Relaxed structures from a DFT study of Ti on Mo's site at the 1/2⟨111⟩ 71° mixed dislocation in Mo (Im-3m)

They can include metastable forms and reference structures, such as a clean host or a free molecule. Learned potentials proposed many of the starting structures, and made any amorphous part.

The defect in the dipole's cell (Mo608Ti), relaxed in PBEsol with the first 420 atoms held:
609
Lattice="37.2058 0 -0.4518 1.2365 31.0146 0.4354 0 0 8.1315" pbc="T T T"
Mo 25.064 1.937 -0.149
Mo 32.927 1.933 -0.083
Mo 28.993 4.07 -0.117
Mo 36.82 4.25 -0.085
Mo 21.181 4.267 -0.144
Mo 25.13 6.333 -0.12
Mo 32.86 6.316 -0.112
Mo 17.371 6.608 -0.111
Mo 21.357 8.67 -0.1
Mo 25.204 10.775 -0.101
Mo 21.506 13.174 -0.055
Mo 13.905 9.036 0.001
Mo 17.725 11.089 -0.047
Mo 14.124 13.567 0.037
Mo 17.855 15.637 0.018
Mo 21.602 17.72 0.013
Mo 10.41 11.468 0.111
Mo 10.399 15.875 0.106
Mo 21.81 22.249 0.071
Mo 22.092 26.64 0.133
Mo 6.924 9.01 0.228
Mo 26.207 28.594 0.22
Mo 22.271 30.952 0.219
Mo 3.434 6.584 0.337
Mo 30.23 30.675 0.32
Mo 3.693 2.279 0.429
Mo 7.634 4.643 0.438
Mo 34.261 28.602 0.422
Mo 38.205 30.953 0.424
Mo 7.77 0.3 0.521
Mo 15.705 0.194 0.643
Mo 11.747 2.535 0.604
Mo 19.779 2.158 0.719
Mo 15.888 4.507 0.737
Mo 11.963 6.821 0.708
Mo 27.685 1.873 0.775
Mo 35.569 2.031 0.842
Mo 31.592 4.093 0.797
Mo 23.794 4.17 0.767
Mo 27.705 6.286 0.785
Mo 35.445 6.386 0.794
Mo 19.969 6.503 0.786
Mo 23.896 8.584 0.795
Mo 16.336 8.886 0.841
Mo 20.198 10.967 0.831
Mo 23.987 13.062 0.827
Mo 16.582 13.432 0.902
Mo 20.321 15.509 0.894
Mo 5.072 28.987 0.946
Mo 9.275 9.206 1.041
Mo 12.848 11.391 0.952
Mo 9.16 13.642 1.036
Mo 12.898 15.846 0.98
Mo 16.654 17.957 0.961
Mo 9.136 18.08 1.014
Mo 20.443 20.052 0.958
Mo 12.914 20.298 0.997
Mo 16.745 22.435 0.993
Mo 9.094 22.517 1.004
Mo 20.672 24.516 1.003
Mo 5.196 24.632 0.994
Mo 12.935 24.733 1.003
Mo 16.847 26.849 1.021
Mo 9.049 26.926 0.991
Mo 12.955 29.146 1.013
Mo 24.753 26.512 1.052
Mo 20.862 28.861 1.069
Mo 24.936 30.825 1.146
Mo 6.079 6.699 1.244
Mo 28.894 28.484 1.185
Mo 2.253 4.361 1.279
Mo 32.871 30.719 1.268
Mo 2.436 0.066 1.365
Mo 6.379 2.417 1.367
Mo 36.948 28.74 1.36
Mo 10.411 0.344 1.469
Mo 10.405 4.759 1.465
Mo 18.37 0.067 1.57
Mo 22.428 2.039 1.639
Mo 14.434 2.425 1.569
Mo 30.302 1.872 1.702
Mo 26.396 4.1 1.68
Mo 34.199 4.157 1.712
Mo 18.549 4.379 1.656
Mo 30.28 6.28 1.691
Mo 22.553 6.41 1.687
Mo 14.726 6.717 1.691
Mo 26.442 8.519 1.693
Mo 18.83 8.77 1.719
Mo 22.694 10.862 1.719
Mo 15.277 11.234 1.798
Mo 19.039 13.299 1.776
Mo 22.786 15.382 1.77
Mo 19.135 17.845 1.843
Mo 22.916 19.93 1.836
Mo 11.562 9.219 1.891
Mo 11.65 13.653 1.893
Mo 7.902 15.827 1.942
Mo 15.384 15.757 1.855
Mo 11.649 18.09 1.903
Mo 15.437 20.244 1.889
Mo 7.852 20.278 1.916
Mo 19.283 22.349 1.888
Mo 11.648 22.529 1.905
Mo 23.269 24.411 1.9
Mo 7.78 24.703 1.9
Mo 15.511 24.686 1.909
Mo 3.821 26.769 1.873
Mo 19.46 26.752 1.932
Mo 11.648 26.949 1.905
Mo 7.714 29.086 1.871
Mo 15.577 29.082 1.937
Mo 7.973 11.368 1.982
Mo 27.464 26.366 2.005
Mo 23.527 28.731 1.992
Mo 0.83 6.478 2.149
Mo 4.482 8.855 2.097
Mo 27.591 30.718 2.084
Mo 1.02 2.149 2.216
Mo 4.919 4.491 2.198
Mo 8.834 6.815 2.218
Mo 31.571 28.487 2.169
Mo 35.532 30.827 2.206
Mo 5.109 0.192 2.293
Mo 9.07 2.532 2.331
Mo 13.05 0.301 2.416
Mo 17.114 2.289 2.507
Mo 13.177 4.653 2.495
Mo 25.064 1.937 2.562
Mo 32.927 1.933 2.628
Mo 28.993 4.07 2.593
Mo 36.82 4.25 2.625
Mo 21.181 4.267 2.567
Mo 25.13 6.333 2.59
Mo 32.86 6.316 2.599
Mo 17.371 6.608 2.6
Mo 21.357 8.67 2.61
Mo 25.204 10.775 2.61
Mo 13.905 9.036 2.712
Mo 17.725 11.089 2.663
Mo 21.506 13.174 2.656
Mo 14.124 13.567 2.748
Mo 17.855 15.637 2.729
Mo 21.602 17.72 2.723
Mo 2.414 28.87 2.735
Mo 10.41 11.467 2.822
Mo 10.399 15.875 2.816
Mo 14.158 18.044 2.789
Mo 17.947 20.157 2.78
Mo 10.383 20.311 2.812
Mo 21.81 22.249 2.781
Mo 6.541 22.465 2.813
Mo 14.199 22.5 2.805
Mo 18.088 24.609 2.811
Mo 10.36 24.739 2.807
Mo 22.092 26.64 2.843
Mo 6.441 26.862 2.786
Mo 14.244 26.919 2.819
Mo 10.339 29.147 2.796
Mo 6.924 9.01 2.939
Mo 26.207 28.594 2.931
Mo 18.212 28.98 2.86
Mo 22.271 30.952 2.93
Mo 3.434 6.584 3.047
Mo 30.23 30.675 3.031
Mo 3.693 2.279 3.139
Mo 7.634 4.643 3.148
Mo 34.261 28.602 3.132
Mo 38.205 30.953 3.135
Mo 7.77 0.3 3.232
Mo 11.747 2.535 3.315
Mo 15.705 0.194 3.353
Mo 19.779 2.158 3.43
Mo 15.888 4.507 3.448
Mo 11.963 6.821 3.419
Mo 27.685 1.873 3.485
Mo 31.592 4.093 3.508
Mo 23.794 4.17 3.477
Mo 27.705 6.286 3.495
Mo 35.445 6.386 3.505
Mo 19.969 6.503 3.497
Mo 23.896 8.584 3.505
Mo 20.198 10.967 3.542
Mo 23.987 13.062 3.537
Mo 35.569 2.031 3.553
Mo 16.336 8.886 3.552
Mo 16.582 13.432 3.612
Mo 20.321 15.509 3.605
Mo 12.848 11.391 3.662
Mo 9.16 13.642 3.746
Mo 12.898 15.846 3.691
Mo 16.654 17.957 3.672
Mo 9.136 18.08 3.725
Mo 20.443 20.052 3.668
Mo 12.914 20.298 3.707
Mo 16.745 22.435 3.704
Mo 9.094 22.517 3.714
Mo 20.672 24.516 3.713
Mo 5.196 24.632 3.704
Mo 12.935 24.733 3.714
Mo 16.847 26.849 3.732
Mo 9.049 26.926 3.701
Mo 5.072 28.987 3.657
Mo 12.955 29.146 3.724
Mo 9.274 9.205 3.752
Mo 24.753 26.512 3.762
Mo 20.862 28.861 3.78
Mo 28.894 28.484 3.895
Mo 24.936 30.825 3.857
Mo 2.253 4.361 3.99
Mo 6.079 6.699 3.954
Mo 32.871 30.719 3.978
Mo 2.436 0.066 4.075
Mo 6.379 2.417 4.078
Mo 36.948 28.74 4.071
Mo 10.411 0.344 4.179
Mo 10.405 4.759 4.176
Mo 18.37 0.067 4.28
Mo 22.428 2.039 4.349
Mo 14.434 2.425 4.279
Mo 30.302 1.872 4.413
Mo 26.396 4.1 4.39
Mo 34.199 4.157 4.423
Mo 18.549 4.379 4.367
Mo 30.28 6.28 4.402
Mo 22.553 6.41 4.398
Mo 14.726 6.717 4.402
Mo 26.442 8.519 4.404
Mo 18.83 8.77 4.429
Mo 22.694 10.862 4.429
Mo 15.277 11.234 4.509
Mo 19.039 13.299 4.487
Mo 22.786 15.382 4.48
Mo 22.916 19.93 4.547
Mo 11.562 9.219 4.602
Mo 11.65 13.653 4.603
Mo 15.384 15.757 4.565
Mo 19.135 17.845 4.553
Mo 11.649 18.09 4.613
Mo 15.437 20.244 4.6
Mo 7.852 20.278 4.627
Mo 19.283 22.349 4.599
Mo 11.648 22.529 4.616
Mo 23.269 24.411 4.61
Mo 7.78 24.703 4.61
Mo 15.511 24.686 4.619
Mo 3.821 26.769 4.584
Mo 19.46 26.752 4.642
Mo 11.648 26.949 4.616
Mo 7.714 29.086 4.581
Mo 15.577 29.082 4.647
Mo 7.973 11.368 4.693
Mo 7.902 15.827 4.653
Mo 27.464 26.366 4.715
Mo 23.527 28.731 4.703
Mo 4.482 8.855 4.808
Mo 27.591 30.718 4.794
Mo 1.02 2.149 4.926
Mo 4.919 4.491 4.909
Mo 0.83 6.478 4.86
Mo 8.834 6.815 4.928
Mo 31.571 28.487 4.879
Mo 35.532 30.827 4.917
Mo 5.109 0.192 5.004
Mo 9.07 2.532 5.041
Mo 13.05 0.301 5.126
Mo 17.114 2.289 5.218
Mo 13.177 4.653 5.205
Mo 25.064 1.937 5.272
Mo 32.927 1.933 5.338
Mo 28.993 4.07 5.304
Mo 36.82 4.25 5.336
Mo 21.181 4.267 5.277
Mo 25.13 6.333 5.301
Mo 32.86 6.316 5.309
Mo 17.371 6.608 5.31
Mo 21.357 8.67 5.321
Mo 25.204 10.775 5.32
Mo 13.905 9.036 5.422
Mo 17.725 11.089 5.374
Mo 21.506 13.174 5.366
Mo 17.855 15.637 5.439
Mo 21.602 17.721 5.434
Mo 2.414 28.87 5.445
Mo 10.41 11.467 5.532
Mo 14.124 13.567 5.459
Mo 10.399 15.875 5.527
Mo 14.158 18.044 5.5
Mo 17.947 20.157 5.49
Mo 10.383 20.311 5.522
Mo 21.81 22.249 5.492
Mo 6.541 22.465 5.524
Mo 14.199 22.5 5.516
Mo 18.088 24.609 5.522
Mo 10.36 24.739 5.518
Mo 6.441 26.862 5.497
Mo 14.244 26.919 5.529
Mo 10.339 29.147 5.507
Mo 6.924 9.01 5.649
Mo 22.092 26.64 5.554
Mo 26.207 28.594 5.641
Mo 18.212 28.98 5.57
Mo 22.271 30.952 5.64
Mo 30.23 30.675 5.741
Mo 3.693 2.279 5.85
Mo 3.434 6.584 5.758
Mo 34.261 28.602 5.843
Mo 38.205 30.953 5.845
Mo 7.77 0.3 5.942
Mo 7.634 4.642 5.859
Mo 11.747 2.535 6.025
Mo 15.705 0.194 6.064
Mo 19.779 2.158 6.14
Mo 11.963 6.821 6.129
Mo 27.685 1.873 6.196
Mo 31.592 4.093 6.218
Mo 23.794 4.17 6.188
Mo 15.888 4.507 6.158
Mo 27.705 6.286 6.206
Mo 35.445 6.386 6.215
Mo 19.969 6.503 6.207
Mo 23.896 8.584 6.216
Mo 23.987 13.062 6.248
Mo 35.569 2.031 6.263
Mo 16.336 8.886 6.262
Mo 20.198 10.967 6.252
Mo 16.582 13.432 6.323
Mo 20.321 15.509 6.315
Mo 12.848 11.39 6.373
Mo 12.898 15.846 6.401
Mo 16.654 17.957 6.382
Mo 9.136 18.08 6.435
Mo 20.443 20.052 6.379
Mo 12.914 20.298 6.418
Mo 16.745 22.435 6.415
Mo 9.094 22.517 6.425
Mo 20.672 24.516 6.424
Mo 5.196 24.632 6.415
Mo 12.935 24.733 6.424
Mo 16.847 26.849 6.442
Mo 9.049 26.926 6.412
Mo 5.072 28.987 6.367
Mo 12.955 29.146 6.434
Mo 9.274 9.206 6.463
Mo 9.16 13.642 6.457
Mo 24.753 26.512 6.473
Mo 20.862 28.861 6.49
Mo 28.894 28.484 6.606
Mo 24.936 30.826 6.567
Mo 2.253 4.361 6.7
Mo 6.079 6.699 6.665
Mo 32.871 30.719 6.689
Mo 2.436 0.066 6.786
Mo 6.379 2.417 6.789
Mo 36.948 28.74 6.781
Mo 10.411 0.344 6.89
Mo 10.405 4.758 6.887
Mo 18.37 0.067 6.991
Mo 14.434 2.425 6.99
Mo 30.302 1.872 7.124
Mo 22.428 2.039 7.06
Mo 26.396 4.1 7.101
Mo 34.199 4.157 7.134
Mo 18.549 4.379 7.078
Mo 30.28 6.28 7.113
Mo 22.553 6.41 7.109
Mo 14.726 6.717 7.113
Mo 26.442 8.519 7.115
Mo 18.83 8.77 7.14
Mo 22.694 10.862 7.14
Mo 15.277 11.234 7.22
Mo 19.039 13.299 7.198
Mo 22.786 15.382 7.191
Mo 11.562 9.219 7.313
Mo 11.65 13.653 7.314
Mo 15.384 15.757 7.276
Mo 19.135 17.845 7.264
Mo 11.649 18.09 7.324
Mo 22.916 19.93 7.257
Mo 15.437 20.244 7.311
Mo 7.852 20.278 7.338
Mo 19.283 22.349 7.31
Mo 11.648 22.529 7.327
Mo 23.269 24.411 7.32
Mo 7.78 24.703 7.321
Mo 15.511 24.686 7.33
Mo 3.821 26.769 7.295
Mo 11.648 26.949 7.327
Mo 7.714 29.086 7.292
Mo 7.973 11.368 7.404
Mo 7.902 15.827 7.364
Mo 27.464 26.366 7.425
Mo 19.46 26.752 7.353
Mo 23.527 28.731 7.413
Mo 15.577 29.082 7.358
Mo 4.482 8.855 7.519
Mo 27.591 30.718 7.504
Mo 1.02 2.149 7.637
Mo 4.919 4.491 7.62
Mo 0.83 6.478 7.571
Mo 8.834 6.815 7.639
Mo 31.571 28.487 7.589
Mo 35.532 30.827 7.627
Mo 5.109 0.192 7.715
Mo 13.05 0.301 7.837
Mo 9.07 2.532 7.752
Mo 17.114 2.289 7.929
Mo 13.177 4.653 7.916
Mo 14.158 18.044 8.211
Mo 17.947 20.157 8.201
Mo 10.383 20.311 8.233
Mo 6.541 22.465 8.235
Mo 14.199 22.5 8.227
Mo 18.088 24.609 8.233
Mo 10.36 24.739 8.229
Mo 6.441 26.862 8.208
Mo 14.244 26.919 8.24
Mo 2.414 28.87 8.156
Mo 10.339 29.147 8.218
Mo 18.212 28.98 8.281
Mo 36.501 13.111 -0.167
Mo 28.992 8.489 -0.117
Mo 36.647 8.635 -0.127
Mo 32.788 10.742 -0.127
Mo 28.993 12.929 -0.114
Mo 32.736 15.187 -0.149
Mo 25.257 15.262 -0.067
Mo 28.993 17.364 -0.1
Mo 25.365 19.785 -0.01
Mo 25.915 24.301 0.098
Mo 6.688 13.537 0.182
Mo 2.947 15.583 0.2
Mo 3.089 11.046 0.273
Mo 30.236 26.259 0.323
Mo 34.563 24.322 0.545
Mo 35.093 19.814 0.648
Mo 35.215 15.309 0.716
Mo 31.372 21.803 0.743
Mo 31.546 8.502 0.785
Mo 27.727 10.72 0.792
Mo 35.31 10.814 0.765
Mo 31.508 12.943 0.773
Mo 27.743 15.172 0.809
Mo 31.492 17.376 0.751
Mo 27.794 19.627 0.838
Mo 24.06 17.586 0.887
Mo 24.305 22.133 0.947
Mo 5.331 20.204 1.024
Mo 1.457 22.284 1.021
Mo 1.182 26.657 0.961
Mo 5.542 11.199 1.137
Mo 5.418 15.718 1.07
Mo 1.655 17.777 1.078
Mo 28.677 24.197 1.081
Mo 1.978 8.736 1.218
Mo 1.769 13.243 1.159
Mo 33.007 26.375 1.351
Mo 37.549 19.975 1.515
Mo 37.208 24.436 1.452
Mo 37.689 15.436 1.589
Mo 33.953 17.481 1.624
Mo 33.719 22.013 1.561
Mo 34.099 8.554 1.686
Mo 30.257 10.706 1.688
Mo 26.483 12.975 1.71
Mo 34.013 13.002 1.663
Mo 30.24 15.145 1.685
Mo 30.23 19.547 1.68
Mo 26.518 17.451 1.752
Mo 26.737 21.981 1.788
Mo 3.993 22.383 1.916
Mo 4.229 13.388 2.03
Mo 4.139 17.908 1.959
Mo 0.609 10.919 2.105
Mo 31.809 24.2 2.28
Mo 35.723 26.529 2.3
Mo 36.159 22.164 2.402
Mo 36.502 13.11 2.542
Mo 36.413 17.633 2.47
Mo 32.668 19.653 2.517
Mo 28.992 8.49 2.594
Mo 36.648 8.633 2.583
Mo 32.788 10.742 2.582
Mo 28.993 12.929 2.595
Mo 32.737 15.189 2.559
Mo 25.256 15.262 2.644
Mo 28.993 17.364 2.609
Mo 29.08 21.798 2.606
Mo 25.364 19.785 2.701
Mo 6.628 18.014 2.839
Mo 2.825 20.099 2.844
Mo 25.915 24.301 2.808
Mo 2.606 24.541 2.801
Mo 6.688 13.537 2.893
Mo 2.948 15.583 2.909
Mo 3.09 11.046 2.983
Mo 30.236 26.259 3.033
Mo 34.563 24.32 3.257
Mo 35.222 15.298 3.429
Mo 35.099 19.825 3.36
Mo 31.546 8.501 3.496
Mo 27.726 10.72 3.503
Mo 35.31 10.816 3.477
Mo 31.504 12.938 3.484
Mo 27.743 15.173 3.52
Mo 31.478 17.375 3.465
Mo 27.795 19.625 3.55
Mo 31.367 21.812 3.456
Mo 24.061 17.586 3.598
Mo 5.332 20.204 3.735
Mo 24.305 22.132 3.658
Mo 1.455 22.283 3.733
Mo 1.183 26.657 3.672
Mo 5.542 11.199 3.848
Mo 5.419 15.717 3.781
Mo 1.662 17.777 3.79
Mo 28.678 24.197 3.791
Mo 1.978 8.735 3.929
Mo 1.768 13.244 3.871
Mo 33.008 26.376 4.061
Mo 37.554 19.973 4.223
Mo 37.208 24.436 4.162
Mo 37.69 15.44 4.298
Mo 33.952 17.481 4.305
Mo 33.714 22.011 4.268
Mo 34.1 8.554 4.396
Mo 30.257 10.707 4.397
Mo 26.483 12.975 4.42
Mo 34.009 13.003 4.369
Mo 30.242 15.141 4.393
Mo 30.234 19.553 4.388
Mo 26.516 17.451 4.462
Mo 26.736 21.981 4.497
Mo 3.993 22.384 4.626
Mo 4.229 13.387 4.741
Mo 4.137 17.908 4.669
Mo 0.61 10.917 4.816
Mo 31.81 24.204 4.991
Mo 35.723 26.528 5.012
Mo 36.157 22.16 5.114
Mo 36.398 17.633 5.184
Mo 32.675 19.644 5.231
Mo 28.992 8.49 5.305
Mo 36.648 8.634 5.295
Mo 32.788 10.74 5.294
Mo 28.992 12.928 5.307
Mo 36.498 13.117 5.254
Mo 32.743 15.199 5.272
Mo 28.999 17.363 5.321
Mo 29.078 21.798 5.318
Mo 25.257 15.262 5.355
Mo 25.365 19.785 5.412
Mo 25.915 24.301 5.519
Mo 2.605 24.54 5.512
Mo 6.688 13.537 5.603
Mo 2.949 15.582 5.621
Mo 6.628 18.014 5.55
Mo 2.826 20.1 5.556
Mo 3.089 11.046 5.694
Mo 30.236 26.26 5.744
Mo 34.563 24.32 5.966
Mo 35.222 15.297 6.137
Mo 35.1 19.827 6.068
Mo 31.546 8.502 6.206
Mo 27.727 10.72 6.213
Mo 35.309 10.816 6.186
Mo 31.504 12.937 6.194
Mo 27.744 15.173 6.23
Mo 31.48 17.377 6.172
Mo 31.367 21.816 6.164
Mo 24.059 17.586 6.308
Mo 27.796 19.626 6.259
Mo 5.331 20.203 6.446
Mo 24.305 22.132 6.368
Mo 1.456 22.283 6.443
Mo 1.183 26.658 6.382
Mo 5.418 15.718 6.491
Mo 1.661 17.777 6.499
Mo 28.679 24.197 6.502
Mo 1.979 8.734 6.64
Mo 5.542 11.199 6.558
Mo 1.768 13.244 6.58
Mo 33.007 26.376 6.772
Mo 37.55 19.974 6.936
Mo 37.207 24.433 6.872
Mo 37.688 15.439 7.009
Ti 33.953 17.482 7.03
Mo 33.717 22.011 6.979
Mo 34.1 8.553 7.107
Mo 30.258 10.709 7.109
Mo 26.483 12.975 7.131
Mo 34.011 13.004 7.082
Mo 30.242 15.144 7.105
Mo 30.234 19.55 7.099
Mo 26.52 17.451 7.172
Mo 26.737 21.982 7.209
Mo 3.993 22.383 7.337
Mo 4.135 17.908 7.38
Mo 0.608 10.921 7.526
Mo 4.229 13.388 7.451
Mo 31.807 24.201 7.703
Mo 35.723 26.528 7.722
Mo 36.158 22.166 7.825
Mo 36.41 17.632 7.893
Mo 32.668 19.653 7.942
Mo 29.082 21.797 8.028
Mo 2.605 24.541 8.223
Mo 6.63 18.014 8.261
Mo 2.824 20.098 8.266
